Relaxed structures from a DFT study of interstitial Ni in HfO2 (P21/c)

They can include metastable forms, forms that only their symmetry keeps from distorting, and reference structures, such as a clean host or a free molecule. Many lattices were held, and may come from another functional. Learned potentials proposed many of the starting structures, and made any amorphous part.

A supercell with the defect (48 Hf, 1 Ni and 96 O atoms, charge -1, net moment 1 μB), relaxed in HSE06:
145
Lattice="-4.2489 10.3633 -5.2169 4.2489 10.3633 5.2169 11.0918 -5.1816 -5.2374" pbc="T T T"
Hf 7.759 5.378 -8.931
O 6.182 6.506 -7.967
O 6.646 3.84 -7.725
O 6.648 9.026 -7.734
O 3.394 6.069 -7.096
O 8.404 0.814 -6.993
O 8.48 6.048 -7.043
O 8.476 11.229 -7.037
Hf 5.089 4.965 -6.766
Hf 5.086 10.154 -6.764
Hf 7.291 2.364 -6.305
Hf 2.209 7.537 -6.346
Hf 7.331 7.562 -6.339
O 9.004 -1.759 -6.016
O 9.008 3.446 -6.032
O 3.899 3.479 -6.019
O -1.186 8.638 -6.01
O 3.931 8.639 -6.048
O 9.042 8.642 -6.047
O 10.855 -3.938 -5.357
O 5.791 6.446 -5.366
O 10.853 6.444 -5.353
O 0.637 6.452 -5.37
O 10.852 11.624 -5.351
O 10.821 1.234 -5.294
O 5.725 1.255 -5.337
O 0.626 11.643 -5.335
O 5.734 11.623 -5.335
O 1.128 9.167 -5.151
O 6.204 3.934 -5.114
O 6.255 9.124 -5.134
O 3.131 6.735 -4.571
O 8.028 1.735 -4.409
O 8.052 6.914 -4.43
O -2.187 12.084 -4.405
O 2.932 12.132 -4.432
O 8.046 12.088 -4.433
Hf 9.763 -2.387 -4.151
Hf 9.772 2.795 -4.154
Hf 4.746 7.972 -4.194
Hf 9.767 7.994 -4.151
Hf 9.771 13.165 -4.155
Hf 4.629 2.834 -4.13
Hf -0.387 7.942 -4.111
Hf -0.476 13.183 -4.137
Hf 4.66 13.185 -4.147
Hf 6.863 0.219 -3.705
Hf 11.984 0.226 -3.717
Hf 6.885 5.394 -3.705
Hf 11.988 5.393 -3.724
Hf 6.873 10.596 -3.696
Hf 11.992 10.579 -3.697
Hf 1.734 10.675 -3.717
Hf 6.878 15.757 -3.719
Hf 1.721 5.493 -3.59
Ni 2.237 8.05 -3.452
O 3.527 9.563 -3.485
O 8.591 -0.865 -3.431
O 3.474 4.317 -3.384
O 8.598 4.319 -3.432
O -1.631 9.476 -3.4
O 8.584 9.502 -3.428
O 3.485 14.682 -3.419
O 8.592 14.661 -3.425
O 10.423 6.507 -2.75
O 5.301 1.339 -2.73
O 10.416 1.336 -2.717
O 5.321 6.513 -2.732
O 0.185 11.74 -2.721
O 5.305 11.713 -2.729
O 10.401 11.699 -2.742
O 5.321 16.879 -2.745
O -0.056 6.432 -2.636
O 5.79 -1.34 -2.523
O 0.637 3.82 -2.486
O 5.803 3.844 -2.508
O 10.901 3.84 -2.515
O 5.789 9.033 -2.508
O 10.872 9.014 -2.511
O 0.659 9.125 -2.49
O 0.678 14.231 -2.495
O 5.791 14.218 -2.505
O 2.487 0.847 -1.804
O 7.608 0.868 -1.813
O 12.723 6.042 -1.833
O 7.624 6.057 -1.823
O 7.608 11.247 -1.813
O 2.512 11.261 -1.835
O 2.514 16.423 -1.821
Hf 9.339 4.966 -1.552
O 2.411 5.856 -1.636
Hf 4.216 -0.22 -1.533
Hf -0.916 4.949 -1.49
Hf 4.206 4.943 -1.519
Hf -0.908 10.134 -1.515
Hf 4.223 10.158 -1.529
Hf 9.329 10.152 -1.54
Hf -0.884 15.343 -1.528
Hf 4.227 15.326 -1.521
Hf 1.321 2.368 -1.089
Hf 6.442 2.388 -1.106
Hf 11.554 2.372 -1.1
Hf 1.321 7.525 -1.121
Hf 11.549 7.547 -1.106
Hf 6.436 7.554 -1.094
Hf 1.323 12.749 -1.077
Hf 6.43 12.758 -1.074
Hf 1.353 17.92 -1.067
O 3.077 3.384 -0.816
O 8.167 3.467 -0.824
O 13.271 3.46 -0.822
O 8.154 8.648 -0.815
O 3.045 8.659 -0.805
O 3.027 13.845 -0.795
O 4.875 6.445 -0.123
O 9.985 6.435 -0.136
O 4.871 11.617 -0.123
O 0.239 3.907 0.124
O 5.353 3.937 0.107
O 10.471 3.924 0.092
O 0.219 9.108 0.112
O 5.357 9.111 0.102
O 10.462 9.107 0.095
O 0.237 14.295 0.118
O 5.326 14.306 0.111
O 0.242 19.463 0.115
O 2.068 6.912 0.822
O 7.186 6.902 0.785
O 12.294 6.887 0.777
O 2.077 12.066 0.784
O 7.17 12.091 0.804
O 2.081 17.232 0.798
Hf 3.777 7.985 1.074
Hf 8.902 7.991 1.064
Hf 3.789 13.188 1.089
Hf 6.011 5.404 1.523
Hf 6.003 10.573 1.522
O 2.616 4.325 1.797
O 2.615 9.494 1.805
O 7.727 9.49 1.798
O 2.562 14.622 1.839
O 4.449 6.519 2.494
O 4.441 11.686 2.485
O 4.923 9.024 2.719
Hf 3.357 10.143 3.685
